Relaxed structures: Cu7In3 with Pt on 14 of 28 Cu sites

The cell and atoms relaxed within their starting symmetry. The learned potential PET-MAD chose the sites of any additives.

The crystal (Cu14In12Pt14), relaxed in r2SCAN:
{"group": "P-1", "cell": {"a": 6.964, "b": 9.365, "c": 10.345, "alpha": 71.46, "beta": 80.29, "gamma": 87.31}, "sites": [["Cu", "2i", 0.0284, 0.9871, 0.2491], ["Cu", "2i", 0.0669, 0.7639, 0.9149], ["Cu", "2i", 0.1418, 0.235, 0.2791], ["Cu", "2i", 0.2324, 0.4513, 0.5626], ["Cu", "2i", 0.2414, 0.8548, 0.6693], ["Cu", "2i", 0.3381, 0.9899, 0.8393], ["Cu", "2i", 0.4771, 0.408, 0.867], ["In", "2i", 0.0623, 0.7092, 0.4937], ["In", "2i", 0.1647, 0.2611, 0.8119], ["In", "2i", 0.216, 0.4715, 0.0566], ["In", "2i", 0.3166, 0.8355, 0.1064], ["In", "2i", 0.3796, 0.005, 0.3647], ["In", "2i", 0.4802, 0.3759, 0.3748], ["Pt", "1a", 0, 0, 0], ["Pt", "1b", 0, 0, 0.5], ["Pt", "2i", 0.1477, 0.5529, 0.2977], ["Pt", "2i", 0.1518, 0.5675, 0.7789], ["Pt", "2i", 0.278, 0.1477, 0.5787], ["Pt", "2i", 0.3062, 0.1444, 0.0597], ["Pt", "2i", 0.4437, 0.6991, 0.3546], ["Pt", "2i", 0.4455, 0.7043, 0.862]]}
